Relaxed structures: Fd-3m LaNi2(110) on P-3m1 Mg3Nb6O11(11-20)

2 cells of LaNi2(110) on 1 of Mg3Nb6O11(11-20), with [001] along [0001]; the film is strained by +2.3% and +1.5% in the plane and −2.1% along its normal. The learned potential PET-MAD placed the film on the substrate, for up to three pairs of terminations. DFT then relaxed up to 6 Å on each side of the interface, with the rest of the substrate held and the rest of the film rigid, and the same atoms of each slab alone.

The interface (20 La, 24 Mg, 48 Nb, 40 Ni and 88 O atoms), relaxed in r2SCAN+rVV10:
220
Lattice="7.4452 0 0 0 10.4464 0 0 0 50.4" pbc="T T F"
O 3.658 7.537 6.934
O 1.209 4.414 7.218
Nb 4.928 4.416 7.244
O 6.108 5.948 7.158
Nb 2.503 5.977 7.169
Nb 4.832 6.92 8.389
Nb 2.464 3.58 8.527
O 1.257 6.822 8.536
O 1.42 1.797 8.564
O 6.13 3.493 8.552
Mg 7.411 5.221 8.574
O 6.076 8.611 8.641
O 3.76 0.022 8.722
Mg 7.008 1.827 8.826
Mg 0.495 8.549 8.808
Nb 4.828 4.425 9.921
Nb 2.607 6.022 9.931
O 6.141 6.022 9.93
O 1.292 4.392 9.983
O 3.736 7.825 10.03
Nb 2.61 0.809 10.064
O 3.705 2.615 10.079
Nb 4.866 9.627 10.082
O 6.185 0.785 10.185
O 1.282 9.648 10.156
O 6.044 3.484 11.539
O 3.733 5.238 11.55
Mg 6.85 6.945 11.55
O 1.388 6.967 11.529
O 1.264 1.629 11.568
Nb 4.85 1.601 11.575
Mg 0.564 3.468 11.607
Nb 2.601 8.847 11.572
O 6.181 8.809 11.587
Mg 0.005 10.434 11.598
Nb 2.581 0.807 12.96
O 6.161 0.816 12.975
O 1.284 9.631 12.975
Nb 4.864 9.64 12.96
O 3.723 2.612 13.07
O 3.723 7.835 13.07
O 1.284 4.408 13.165
Nb 4.864 4.416 13.18
Nb 2.581 6.03 13.18
O 6.161 6.039 13.165
O 3.723 0 14.578
O 1.393 1.741 14.578
Mg 6.878 1.741 14.578
Nb 2.581 3.61 14.578
O 6.161 3.592 14.578
Mg 0 5.223 14.578
Nb 4.864 6.837 14.578
O 1.284 6.854 14.578
Mg 0.567 8.705 14.578
O 6.053 8.705 14.578
O 1.284 4.408 15.991
Nb 4.864 4.416 15.975
Nb 2.581 6.03 15.975
O 6.161 6.039 15.991
O 3.723 2.612 16.086
O 3.723 7.835 16.086
Nb 2.581 0.807 16.196
O 6.161 0.816 16.181
O 1.284 9.631 16.181
Nb 4.864 9.64 16.196
Mg 0 0 17.594
O 1.284 1.631 17.594
Nb 4.864 1.614 17.594
Mg 0.567 3.482 17.594
O 6.053 3.482 17.594
O 3.723 5.223 17.594
O 1.393 6.964 17.594
Mg 6.878 6.964 17.594
Nb 2.581 8.833 17.594
O 6.161 8.815 17.594
Nb 2.581 0.807 18.991
O 6.161 0.816 19.006
O 1.284 9.631 19.006
Nb 4.864 9.64 18.991
O 3.723 2.612 19.101
O 3.723 7.835 19.101
O 1.284 4.408 19.197
Nb 4.864 4.416 19.212
Nb 2.581 6.03 19.212
O 6.161 6.039 19.197
O 3.723 0 20.609
O 1.393 1.741 20.609
Mg 6.878 1.741 20.609
Nb 2.581 3.61 20.609
O 6.161 3.592 20.609
Mg 0 5.223 20.609
Nb 4.864 6.837 20.609
O 1.284 6.854 20.609
Mg 0.567 8.705 20.609
O 6.053 8.705 20.609
O 1.284 4.408 22.022
Nb 4.864 4.416 22.007
Nb 2.581 6.03 22.007
O 6.161 6.039 22.022
O 3.723 2.612 22.117
O 3.723 7.835 22.117
Nb 2.581 0.807 22.227
O 6.161 0.816 22.212
O 1.284 9.631 22.212
Nb 4.864 9.64 22.227
Mg 0 0 23.625
O 1.284 1.631 23.625
Nb 4.864 1.614 23.625
Mg 0.567 3.482 23.625
O 6.053 3.482 23.625
O 3.723 5.223 23.625
O 1.393 6.964 23.625
Mg 6.878 6.964 23.625
Nb 2.581 8.833 23.625
O 6.161 8.815 23.625
Nb 2.581 0.807 25.022
O 6.161 0.816 25.037
O 1.284 9.631 25.037
Nb 4.864 9.64 25.022
O 3.723 2.612 25.133
O 3.723 7.835 25.133
O 1.284 4.408 25.228
Nb 4.864 4.416 25.243
Nb 2.581 6.03 25.243
O 6.161 6.039 25.228
Mg 6.813 1.67 26.549
Mg 0.642 8.787 26.537
Nb 2.587 3.61 26.639
Mg 7.441 5.225 26.619
O 1.324 1.76 26.744
O 6.244 3.562 26.714
Nb 4.842 6.833 26.66
O 3.716 10.399 26.668
O 1.186 6.892 26.755
O 6.145 8.64 26.793
Nb 4.828 4.374 28.028
O 3.697 2.565 28.1
O 1.293 4.402 28.087
Nb 2.595 6.044 28.066
O 6.145 6.05 28.122
O 6.165 0.909 28.247
O 3.746 7.812 28.236
Nb 2.579 0.724 28.305
O 1.237 9.46 28.297
Nb 4.863 9.647 28.346
Mg 7.365 7.581 28.654
Mg 0.171 2.946 28.754
Mg 0.013 0.005 29.597
O 1.284 1.611 29.619
O 3.75 5.233 29.552
Nb 4.782 1.691 29.744
O 6.063 3.589 29.722
O 6.22 8.782 29.735
O 1.268 6.828 29.88
Nb 2.694 8.769 29.897
La 5.626 5.82 30.806
O 6.261 0.879 30.882
O 3.425 2.777 30.853
O 1.242 9.781 31.011
Nb 2.585 0.914 31.235
La 2.121 4.781 31.175
Nb 4.918 9.659 31.21
Ni 3.632 7.701 32.192
La 0.558 8.193 32.442
La 6.94 2.124 32.617
Ni 4.121 3.021 32.685
Ni 4.035 5.47 32.916
Ni 4.256 0.633 33.165
Ni 2.09 1.608 33.876
Ni 6.012 4.363 33.913
Ni 2.231 6.813 34.008
Ni 6.017 9.605 33.967
La 2.854 4.223 34.925
La 5.242 6.892 34.871
La 3.04 9.426 34.859
Ni 0.339 5.584 35.044
Ni 0.35 0.342 35.091
Ni 0.304 2.948 35.199
Ni 0.401 8.203 35.202
La 4.944 1.775 35.333
Ni 2.192 1.589 36.401
Ni 5.925 4.291 36.421
Ni 2.28 6.861 36.444
Ni 5.919 9.436 36.416
Ni 4.111 0.304 37.644
La 6.92 1.607 37.646
Ni 4.109 2.914 37.643
La 1.298 4.219 37.644
Ni 4.111 5.527 37.644
La 6.92 6.831 37.646
Ni 4.109 8.137 37.643
La 1.298 9.443 37.644
Ni 2.248 1.605 38.904
Ni 5.967 4.221 38.898
Ni 2.248 6.829 38.904
Ni 5.967 9.444 38.898
Ni 0.385 0.302 40.206
La 5.111 1.608 40.207
Ni 0.385 2.917 40.206
La 3.101 4.219 40.211
Ni 0.385 5.525 40.206
La 5.111 6.831 40.207
Ni 0.385 8.14 40.206
La 3.101 9.442 40.211
Ni 2.133 1.608 41.313
Ni 6.08 4.22 41.307
Ni 2.133 6.831 41.313
Ni 6.08 9.443 41.307
Ni 4.104 0.306 42.519
Ni 4.104 2.915 42.516
Ni 4.104 5.53 42.519
Ni 4.104 8.138 42.516
La 6.607 1.619 43.329
La 1.603 4.232 43.336
La 6.607 6.842 43.329
La 1.603 9.455 43.336
Ni 2.299 1.613 43.562
Ni 5.908 4.225 43.553
Ni 2.299 6.837 43.562
Ni 5.908 9.449 43.553

The strained slab of Fd-3m LaNi2(110) alone (20 La and 40 Ni atoms), relaxed in r2SCAN+rVV10:
60
Lattice="7.4452 0 0 0 10.4464 0 0 0 25.6" pbc="T T F"
La 4.636 4.308 6.502
La 6.732 1.318 7.969
La 6.728 7.305 7.964
La 1.13 4.312 8.216
Ni 4.171 0.435 8.285
Ni 4.169 8.18 8.286
Ni 4.055 2.91 8.401
Ni 4.057 5.704 8.402
Ni 5.956 9.53 9.345
Ni 2.005 1.828 9.354
Ni 5.895 4.306 9.394
Ni 2.005 6.786 9.354
La 2.124 9.53 9.387
Ni 0.18 5.615 10.55
Ni 0.171 0.474 10.595
Ni 0.18 2.995 10.55
Ni 0.171 8.136 10.594
La 4.699 1.351 10.735
La 4.7 7.26 10.734
La 3.165 4.306 10.758
Ni 2.075 1.67 11.875
Ni 5.895 4.303 11.872
Ni 2.075 6.937 11.875
Ni 5.931 9.527 11.941
Ni 4.025 0.386 13.128
La 6.834 1.689 13.13
Ni 4.023 2.996 13.128
La 1.212 4.301 13.129
Ni 4.025 5.609 13.128
La 6.834 6.912 13.13
Ni 4.023 8.219 13.128
La 1.212 9.524 13.129
Ni 2.162 1.687 14.389
Ni 5.88 4.302 14.383
Ni 2.162 6.91 14.389
Ni 5.88 9.526 14.383
Ni 0.298 0.384 15.69
La 5.024 1.69 15.691
Ni 0.299 2.999 15.691
La 3.014 4.301 15.695
Ni 0.298 5.607 15.69
La 5.024 6.913 15.691
Ni 0.299 8.222 15.691
La 3.014 9.524 15.695
Ni 2.047 1.69 16.797
Ni 5.993 4.302 16.791
Ni 2.047 6.913 16.797
Ni 5.993 9.525 16.791
Ni 4.018 0.388 18.003
Ni 4.017 2.997 18.001
Ni 4.018 5.611 18.003
Ni 4.017 8.22 18.001
La 6.521 1.701 18.814
La 1.517 4.314 18.82
La 6.521 6.924 18.814
La 1.517 9.537 18.82
Ni 2.213 1.695 19.046
Ni 5.821 4.307 19.038
Ni 2.213 6.918 19.046
Ni 5.821 9.53 19.038

The interface (20 La, 24 Mg, 48 Nb, 40 Ni and 88 O atoms), relaxed in r2SCAN+rVV10:
220
Lattice="7.4452 0 0 0 10.4464 0 0 0 50.4" pbc="T T F"
O 3.658 7.537 6.921
O 6.108 5.948 7.144
O 1.209 4.414 7.205
Nb 4.928 4.416 7.231
Nb 2.503 5.977 7.156
Nb 4.832 6.92 8.375
O 6.13 3.493 8.539
Nb 2.464 3.58 8.513
O 1.257 6.822 8.523
O 1.42 1.797 8.55
Mg 7.411 5.221 8.56
O 6.076 8.611 8.628
O 3.76 0.022 8.709
Mg 7.008 1.827 8.813
Mg 0.495 8.549 8.795
Nb 4.828 4.425 9.908
Nb 2.607 6.022 9.918
O 6.141 6.022 9.916
O 1.292 4.392 9.97
O 3.736 7.825 10.017
Nb 2.61 0.809 10.051
O 3.705 2.615 10.066
O 1.282 9.648 10.143
Nb 4.866 9.627 10.069
O 6.185 0.785 10.171
O 6.044 3.484 11.526
O 3.733 5.238 11.537
Mg 6.85 6.945 11.537
O 1.388 6.967 11.516
O 1.264 1.629 11.555
Nb 4.85 1.601 11.562
Mg 0.564 3.468 11.594
Nb 2.601 8.847 11.559
O 6.181 8.809 11.574
Mg 0.005 10.434 11.585
Nb 2.581 0.807 12.947
Nb 4.864 9.64 12.947
O 6.161 0.816 12.962
O 1.284 9.631 12.962
O 3.723 2.612 13.057
O 3.723 7.835 13.057
O 1.284 4.408 13.152
Nb 4.864 4.416 13.167
Nb 2.581 6.03 13.167
O 6.161 6.039 13.152
O 3.723 0 14.565
O 1.393 1.741 14.565
Mg 6.878 1.741 14.565
Nb 2.581 3.61 14.565
O 6.161 3.592 14.565
Mg 0 5.223 14.565
Nb 4.864 6.837 14.565
O 1.284 6.854 14.565
Mg 0.567 8.705 14.565
O 6.053 8.705 14.565
O 1.284 4.408 15.977
Nb 4.864 4.416 15.962
Nb 2.581 6.03 15.962
O 6.161 6.039 15.977
O 3.723 2.612 16.073
O 3.723 7.835 16.073
Nb 2.581 0.807 16.183
O 6.161 0.816 16.168
O 1.284 9.631 16.168
Nb 4.864 9.64 16.183
Mg 0 0 17.58
O 1.284 1.631 17.58
Nb 4.864 1.614 17.58
Mg 0.567 3.482 17.58
O 6.053 3.482 17.58
O 3.723 5.223 17.58
O 1.393 6.964 17.58
Mg 6.878 6.964 17.58
Nb 2.581 8.833 17.58
O 6.161 8.815 17.58
Nb 2.581 0.807 18.978
O 6.161 0.816 18.993
O 1.284 9.631 18.993
Nb 4.864 9.64 18.978
O 3.723 2.612 19.088
O 3.723 7.835 19.088
O 1.284 4.408 19.183
Nb 4.864 4.416 19.199
Nb 2.581 6.03 19.199
O 6.161 6.039 19.183
O 3.723 0 20.596
O 1.393 1.741 20.596
Mg 6.878 1.741 20.596
Nb 2.581 3.61 20.596
O 6.161 3.592 20.596
Mg 0 5.223 20.596
Nb 4.864 6.837 20.596
O 1.284 6.854 20.596
Mg 0.567 8.705 20.596
O 6.053 8.705 20.596
O 1.284 4.408 22.009
Nb 4.864 4.416 21.994
Nb 2.581 6.03 21.994
O 6.161 6.039 22.009
O 3.723 2.612 22.104
O 3.723 7.835 22.104
Nb 2.581 0.807 22.214
O 6.161 0.816 22.199
O 1.284 9.631 22.199
Nb 4.864 9.64 22.214
Mg 0 0 23.612
O 1.284 1.631 23.612
Nb 4.864 1.614 23.612
Mg 0.567 3.482 23.612
O 6.053 3.482 23.612
O 3.723 5.223 23.612
O 1.393 6.964 23.612
Mg 6.878 6.964 23.612
Nb 2.581 8.833 23.612
O 6.161 8.815 23.612
Nb 2.581 0.807 25.009
O 6.161 0.816 25.024
O 1.284 9.631 25.024
Nb 4.864 9.64 25.009
O 3.723 2.612 25.119
O 3.723 7.835 25.119
O 1.284 4.408 25.215
Nb 4.864 4.416 25.23
Nb 2.581 6.03 25.23
O 6.161 6.039 25.215
O 3.722 0 26.622
Mg 6.878 1.75 26.625
Nb 2.585 3.608 26.631
O 6.174 3.597 26.607
Mg 0.004 5.223 26.642
Nb 4.864 6.831 26.629
O 1.279 6.851 26.63
Mg 0.574 8.694 26.616
O 6.045 8.712 26.621
O 1.409 1.723 26.65
Nb 4.86 4.401 28.024
O 3.745 2.591 28.118
O 1.288 4.392 28.067
Nb 2.595 6.014 28.063
O 6.158 6.045 28.061
O 3.704 7.841 28.123
O 6.135 0.807 28.199
O 1.312 9.633 28.21
Nb 4.866 9.632 28.219
Nb 2.611 0.807 28.252
O 6.191 8.843 29.51
Mg 0.033 10.445 29.52
O 1.32 1.581 29.622
O 6.103 3.411 29.605
O 3.727 5.294 29.556
Mg 6.882 7.044 29.643
Nb 2.6 8.821 29.642
Nb 4.861 1.592 29.704
Mg 0.633 3.411 29.674
O 1.421 7.012 29.697
O 6.248 0.643 30.905
O 3.536 2.704 30.939
O 1.247 9.688 31.033
Nb 2.619 0.922 31.129
Nb 4.957 9.411 31.099
La 5.004 4.628 31.299
La 1.726 6.327 31.948
Ni 2.634 8.998 32.226
Ni 6.158 6.964 32.348
Ni 2.438 3.555 32.37
Ni 5.61 1.341 32.469
La 7.356 9.473 33.083
Ni 4.216 7.732 33.326
La 7.285 3.464 33.509
Ni 4.118 10.304 33.509
Ni 4.129 2.592 33.695
Ni 4.057 5.162 33.682
Ni 6.064 6.34 34.649
Ni 2.169 8.938 34.64
Ni 2.129 3.86 34.718
Ni 5.903 1.16 34.804
La 2.739 1.123 35.443
La 2.826 6.467 35.637
La 5.022 8.922 35.758
Ni 0.26 5.075 35.939
Ni 0.28 7.694 35.855
Ni 0.254 10.273 35.934
Ni 0.266 2.445 36.002
La 4.889 3.794 35.97
Ni 5.856 6.397 37.144
Ni 2.194 9.011 37.149
Ni 5.84 1.12 37.202
Ni 2.172 3.768 37.178
La 1.229 1.15 38.389
Ni 4.042 2.458 38.388
La 6.851 3.761 38.39
Ni 4.04 5.068 38.388
La 1.229 6.373 38.389
Ni 4.042 7.681 38.388
La 6.851 8.984 38.39
Ni 4.04 10.291 38.388
Ni 5.958 1.147 39.65
Ni 2.122 3.761 39.652
Ni 5.958 6.371 39.65
Ni 2.122 8.984 39.652
La 3.098 1.146 40.785
La 4.983 3.756 40.789
La 3.098 6.369 40.785
La 4.983 8.98 40.789
Ni 0.316 2.455 41.052
Ni 0.316 5.069 41.053
Ni 0.316 7.678 41.052
Ni 0.316 10.292 41.053
Ni 6.007 1.148 42.207
Ni 2.07 3.758 42.205
Ni 6.007 6.372 42.207
Ni 2.07 8.982 42.205
Ni 4.038 2.452 43.073
Ni 4.039 5.064 43.071
Ni 4.038 7.675 43.073
Ni 4.039 10.287 43.071
La 1.554 1.159 43.575
La 6.504 3.767 43.592
La 1.554 6.382 43.575
La 6.504 8.991 43.592

The strained slab of Fd-3m LaNi2(110) alone (20 La and 40 Ni atoms), relaxed in r2SCAN+rVV10:
60
Lattice="7.4452 0 0 0 10.4464 0 0 0 25.6" pbc="T T F"
La 3.17 7.016 6.775
La 3.021 1.896 6.99
La 7.339 4.723 7.902
La 7.267 9.951 7.923
Ni 3.019 4 8.209
Ni 2.933 8.983 8.209
Ni 4.653 0.07 8.322
Ni 5.174 2.592 8.265
Ni 4.836 5.358 8.253
Ni 5.19 7.827 8.252
Ni 0.249 2.176 8.813
Ni 0.393 7.496 8.755
Ni 5.933 1.141 10.008
Ni 1.688 3.642 10.022
Ni 6.061 6.405 9.968
Ni 1.716 8.979 10.094
La 2.708 6.306 10.372
La 2.768 1.087 10.543
La 4.904 3.732 10.795
La 4.89 8.901 10.814
Ni 0.107 2.426 11.244
Ni 0.155 5.062 11.215
Ni 0.155 7.676 11.242
Ni 0.103 10.303 11.227
Ni 5.656 6.352 12.339
Ni 5.637 1.131 12.364
Ni 2.094 3.783 12.357
Ni 2.098 9.015 12.39
La 1.086 1.174 13.549
Ni 3.898 2.482 13.548
La 6.707 3.785 13.55
Ni 3.897 5.092 13.548
La 1.086 6.397 13.549
Ni 3.898 7.705 13.548
La 6.707 9.008 13.55
Ni 3.897 10.315 13.548
Ni 5.814 1.171 14.81
Ni 1.978 3.784 14.812
Ni 5.814 6.394 14.81
Ni 1.978 9.008 14.812
La 2.955 1.17 15.945
La 4.84 3.78 15.949
La 2.955 6.393 15.945
La 4.84 9.004 15.949
Ni 0.172 2.479 16.212
Ni 0.173 5.093 16.213
Ni 0.172 7.702 16.212
Ni 0.173 10.316 16.213
Ni 5.864 1.172 17.367
Ni 1.926 3.782 17.365
Ni 5.864 6.395 17.367
Ni 1.926 9.005 17.365
Ni 3.894 2.475 18.233
Ni 3.896 5.088 18.231
Ni 3.894 7.699 18.233
Ni 3.896 10.311 18.231
La 1.411 1.183 18.735
La 1.411 6.406 18.735
La 6.361 3.791 18.751
La 6.361 9.014 18.751

The interface (20 La, 24 Mg, 48 Nb, 40 Ni and 88 O atoms), relaxed in r2SCAN+rVV10:
220
Lattice="7.4452 0 0 0 10.4464 0 0 0 50.4" pbc="T T F"
O 3.36 2.787 6.936
O 1.519 9.88 6.969
O 5.851 6.064 7.159
Nb 2.561 0.895 7.364
Nb 4.476 4.547 7.369
O 1.063 1.83 8.347
Mg 0.649 8.715 8.336
O 6.064 3.672 8.37
O 3.892 0.141 8.529
Mg 7.358 5.335 8.452
O 1.22 6.824 8.466
Mg 6.628 1.854 8.614
O 6.133 8.717 8.588
Nb 5.04 6.979 8.681
Nb 2.539 3.366 8.768
Nb 2.537 6.091 9.687
O 1.142 4.41 9.778
O 3.629 7.898 9.9
Nb 4.819 4.478 9.978
O 6.176 6.076 9.995
Nb 2.508 0.838 10.076
O 6.153 0.839 10.149
Nb 4.882 9.645 10.083
O 1.285 9.654 10.076
O 3.724 2.655 10.176
O 1.283 1.658 11.514
Mg 0.563 3.521 11.526
O 6.056 3.477 11.512
O 3.673 5.275 11.516
O 1.466 6.941 11.452
O 6.172 8.821 11.531
Nb 2.594 8.85 11.509
Mg 0.002 10.436 11.528
Nb 4.865 1.597 11.587
Mg 6.956 7.014 11.581
Nb 2.581 0.807 12.926
O 6.161 0.816 12.941
O 1.284 9.631 12.941
Nb 4.864 9.64 12.926
O 3.723 2.612 13.036
O 3.723 7.835 13.036
O 1.284 4.408 13.131
Nb 4.864 4.416 13.146
Nb 2.581 6.03 13.146
O 6.161 6.039 13.131
O 3.723 0 14.544
O 1.393 1.741 14.544
Mg 6.878 1.741 14.544
Nb 2.581 3.61 14.544
O 6.161 3.592 14.544
Mg 0 5.223 14.544
Nb 4.864 6.837 14.544
O 1.284 6.854 14.544
Mg 0.567 8.705 14.544
O 6.053 8.705 14.544
Nb 4.864 4.416 15.941
Nb 2.581 6.03 15.941
O 1.284 4.408 15.956
O 6.161 6.039 15.956
O 6.161 0.816 16.147
O 3.723 2.612 16.052
O 3.723 7.835 16.052
O 1.284 9.631 16.147
Nb 2.581 0.807 16.162
Nb 4.864 9.64 16.162
Mg 0 0 17.559
O 1.284 1.631 17.559
Nb 4.864 1.614 17.559
Mg 0.567 3.482 17.559
O 6.053 3.482 17.559
O 3.723 5.223 17.559
O 1.393 6.964 17.559
Mg 6.878 6.964 17.559
Nb 2.581 8.833 17.559
O 6.161 8.815 17.559
Nb 2.581 0.807 18.957
O 6.161 0.816 18.972
O 1.284 9.631 18.972
Nb 4.864 9.64 18.957
O 3.723 2.612 19.067
O 3.723 7.835 19.067
O 1.284 4.408 19.163
Nb 4.864 4.416 19.178
Nb 2.581 6.03 19.178
O 6.161 6.039 19.163
O 3.723 0 20.575
O 1.393 1.741 20.575
Mg 6.878 1.741 20.575
Nb 2.581 3.61 20.575
O 6.161 3.592 20.575
Mg 0 5.223 20.575
Nb 4.864 6.837 20.575
O 1.284 6.854 20.575
Mg 0.567 8.705 20.575
O 6.053 8.705 20.575
O 1.284 4.408 21.988
Nb 4.864 4.416 21.973
Nb 2.581 6.03 21.973
O 6.161 6.039 21.988
O 3.723 2.612 22.083
O 3.723 7.835 22.083
Nb 2.581 0.807 22.193
O 6.161 0.816 22.178
O 1.284 9.631 22.178
Nb 4.864 9.64 22.193
Mg 0 0 23.591
O 1.284 1.631 23.591
Nb 4.864 1.614 23.591
Mg 0.567 3.482 23.591
O 6.053 3.482 23.591
O 3.723 5.223 23.591
O 1.393 6.964 23.591
Mg 6.878 6.964 23.591
Nb 2.581 8.833 23.591
O 6.161 8.815 23.591
Nb 2.581 0.807 24.988
O 6.161 0.816 25.003
O 1.284 9.631 25.003
Nb 4.864 9.64 24.988
O 3.723 2.612 25.099
O 3.723 7.835 25.099
O 1.284 4.408 25.194
Nb 4.864 4.416 25.209
Nb 2.581 6.03 25.209
O 6.161 6.039 25.194
O 1.398 1.725 26.592
Mg 6.855 1.736 26.591
Nb 2.57 3.608 26.603
O 6.141 3.592 26.644
Mg 7.422 5.226 26.578
Nb 4.863 6.835 26.634
O 1.241 6.867 26.592
Mg 0.624 8.746 26.592
O 6.085 8.693 26.632
O 3.737 10.441 26.617
O 1.239 4.426 27.937
Nb 4.78 4.388 28.028
Nb 2.574 6.085 28.035
O 3.689 2.6 28.145
O 6.142 6.023 28.11
O 3.708 7.839 28.075
Nb 2.598 0.774 28.219
O 6.114 0.836 28.19
Nb 4.9 9.618 28.248
O 1.368 9.577 28.273
Mg 7.393 7.236 29.173
Mg 0.338 3.36 29.254
Mg 0.007 0.016 29.43
O 1.16 1.623 29.375
O 5.901 3.452 29.618
O 3.447 5.158 29.641
O 6.287 8.807 29.562
Nb 4.796 1.547 29.725
Nb 2.837 8.771 29.779
O 4.247 7.568 30.79
O 6.322 0.552 30.979
Nb 1.858 5.619 31.015
O 0.039 6.545 31.044
O 0.875 3.931 31.075
La 5.417 5.4 31.096
Nb 4.936 9.406 31.232
La 2.267 1.776 31.439
Ni 4.281 2.852 32.238
Ni 3.126 7.383 32.347
La 0.29 8.566 32.378
La 6.771 2.252 32.516
Ni 2.894 9.827 32.803
Ni 3.344 4.939 32.888
Ni 1.487 6.361 33.907
Ni 5.188 9.022 33.857
Ni 1.284 0.922 34.072
Ni 5.238 3.878 34.129
La 4.234 1.064 34.819
La 4.539 6.434 34.818
La 2.19 3.779 34.948
Ni 7.097 5.106 35.082
Ni 7.062 7.702 35.07
La 2.337 8.827 35.147
Ni 6.897 10.279 35.131
Ni 6.972 2.432 35.253
Ni 1.423 1.176 36.439
Ni 1.431 6.351 36.403
Ni 5.098 8.982 36.399
Ni 5.043 3.746 36.461
La 6.027 1.165 37.628
Ni 3.216 2.471 37.626
La 0.405 3.777 37.627
Ni 3.218 5.085 37.626
La 6.027 6.388 37.628
Ni 3.216 7.695 37.626
La 0.405 9 37.627
Ni 3.218 10.308 37.626
Ni 1.355 1.163 38.887
Ni 5.073 3.778 38.881
Ni 1.355 6.386 38.887
Ni 5.073 9.001 38.881
La 4.217 1.165 40.19
Ni 6.937 2.474 40.189
La 2.207 3.776 40.194
Ni 6.937 5.083 40.189
La 4.217 6.389 40.19
Ni 6.937 7.697 40.189
La 2.207 8.999 40.194
Ni 6.937 10.306 40.189
Ni 1.239 1.165 41.295
Ni 5.186 3.777 41.289
Ni 1.239 6.388 41.295
Ni 5.186 9.001 41.289
Ni 3.21 2.472 42.499
Ni 3.211 5.087 42.502
Ni 3.21 7.696 42.499
Ni 3.211 10.31 42.502
La 5.714 1.176 43.312
La 0.71 3.789 43.318
La 5.714 6.4 43.312
La 0.71 9.012 43.318
Ni 1.406 1.171 43.544
Ni 5.014 3.783 43.536
Ni 1.406 6.394 43.544
Ni 5.014 9.006 43.536
